Relaxed structures: I41md NbAs(001) on P63/mmc Ru(0001)

5 cells of NbAs(001) on 9 of Ru(0001), with [1-10] along [1-100]; the film is strained by −0.5% and −4.3% in the plane and +2.8% along its normal. The learned potential PET-MAD placed the film on the substrate, for up to three pairs of terminations. DFT then relaxed up to 6 Å on each side of the interface, with the rest of the substrate held and the rest of the film rigid, and the same atoms of each slab alone.

The interface (20 As, 20 Nb and 54 Ru atoms), relaxed in r2SCAN+rVV10:
94
Lattice="0 4.6751 0 -12.1462 -2.3375 0 0 0 35.84" pbc="T T F"
Ru -9.446 -0.78 6.529
Ru -6.747 -0.78 6.529
Ru -10.796 1.557 6.529
Ru -8.097 1.557 6.529
Ru -5.397 1.557 6.529
Ru -2.698 1.557 6.529
Ru 0.001 1.557 6.529
Ru -4.048 3.895 6.529
Ru -1.349 3.895 6.529
Ru -10.796 -1.558 8.581
Ru -8.097 -1.558 8.581
Ru -9.447 0.779 8.581
Ru -6.748 0.779 8.581
Ru -4.049 0.78 8.581
Ru -1.349 0.779 8.581
Ru -5.398 3.117 8.581
Ru -2.699 3.117 8.581
Ru 0 3.117 8.581
Ru -9.448 -0.78 10.732
Ru -6.749 -0.78 10.732
Ru -10.797 1.557 10.732
Ru -8.098 1.557 10.732
Ru -5.399 1.557 10.732
Ru -2.7 1.557 10.732
Ru -0.001 1.557 10.732
Ru -4.049 3.895 10.732
Ru -1.35 3.895 10.732
Ru -10.792 -1.56 12.878
Ru -8.115 -1.56 12.88
Ru -12.144 0.779 12.882
Ru -9.453 0.775 12.882
Ru -6.751 0.778 12.886
Ru -4.052 0.775 12.883
Ru -1.365 0.779 12.887
Ru -5.393 3.116 12.881
Ru -2.715 3.112 12.88
Ru -9.448 -0.776 15.013
Ru -6.753 -0.79 14.966
Ru -4.054 -0.772 15.017
Ru -10.797 1.55 14.994
Ru -8.106 1.544 14.989
Ru -5.396 1.543 14.992
Ru 0.001 1.541 14.972
Ru -2.709 1.551 15.005
Ru -1.359 3.882 14.969
Ru -10.798 -1.585 17.086
Ru -9.474 0.775 17.128
Ru -6.761 0.761 17.091
Ru -4.044 0.766 17.133
Ru -1.276 0.751 17.095
Ru -8.045 3.106 17.092
Ru -5.449 3.115 17.083
Ru -2.7 3.119 17.104
Ru -0.077 3.098 17.072
Nb -11.54 1.857 19.347
Nb -4.283 -0.561 19.363
Nb -9.119 -0.546 19.351
Nb -6.682 1.892 19.376
Nb -1.856 1.867 19.356
As -11.564 -0.487 20.401
As -6.707 -0.452 20.424
As -9.116 1.8 20.405
As -4.263 1.785 20.421
As -1.836 4.197 20.4
Nb -10.332 0.658 22.412
Nb -5.478 0.663 22.428
Nb -0.623 0.676 22.407
Nb -7.909 3.002 22.416
Nb -3.046 3.002 22.412
As -10.34 -1.677 23.441
As -7.912 0.663 23.446
As -3.046 0.665 23.444
As -5.478 3.002 23.446
As -0.618 3.01 23.439
Nb -11.55 -0.503 25.43
Nb -6.692 -0.503 25.43
Nb -9.121 1.834 25.43
Nb -4.263 1.834 25.43
Nb -1.833 4.172 25.43
As -9.121 -0.503 26.453
As -4.263 -0.503 26.453
As -11.551 1.835 26.453
As -6.692 1.835 26.453
As -1.834 1.834 26.453
Nb -10.336 -1.666 28.449
Nb -7.907 0.671 28.449
Nb -3.048 0.671 28.449
Nb -5.477 3.009 28.449
Nb -0.619 3.009 28.449
As -10.338 0.67 29.447
As -5.48 0.67 29.447
As -0.621 0.67 29.447
As -7.909 3.007 29.447
As -3.05 3.007 29.447

The strained slab of I41md NbAs(001) alone (20 As and 20 Nb atoms), relaxed in r2SCAN+rVV10:
40
Lattice="0 4.6751 0 -12.1462 -2.3375 0 0 0 23.04" pbc="T T F"
Nb -9.135 -0.544 6.553
Nb -4.276 -0.544 6.553
Nb -11.564 1.794 6.553
Nb -6.705 1.794 6.553
Nb -1.847 1.794 6.553
As -11.564 -0.544 7.433
As -6.705 -0.544 7.433
As -9.135 1.794 7.433
As -4.276 1.794 7.433
As -1.847 4.131 7.433
Nb -10.349 0.625 9.413
Nb -5.491 0.625 9.413
Nb -0.632 0.625 9.413
Nb -7.92 2.963 9.413
Nb -3.062 2.963 9.413
As -10.349 -1.712 10.445
As -7.92 0.625 10.445
As -3.062 0.625 10.445
As -5.491 2.963 10.445
As -0.632 2.963 10.445
Nb -11.563 -0.543 12.418
Nb -6.705 -0.543 12.418
Nb -9.134 1.795 12.418
Nb -4.276 1.795 12.418
Nb -1.846 4.132 12.418
As -9.134 -0.543 13.441
As -4.276 -0.543 13.441
As -11.564 1.795 13.441
As -6.705 1.795 13.441
As -1.847 1.795 13.441
Nb -10.349 -1.706 15.437
Nb -7.92 0.631 15.437
Nb -3.061 0.632 15.437
Nb -5.49 2.969 15.437
Nb -0.632 2.969 15.437
As -10.351 0.63 16.435
As -5.493 0.63 16.435
As -0.634 0.63 16.435
As -7.922 2.968 16.435
As -3.063 2.968 16.435
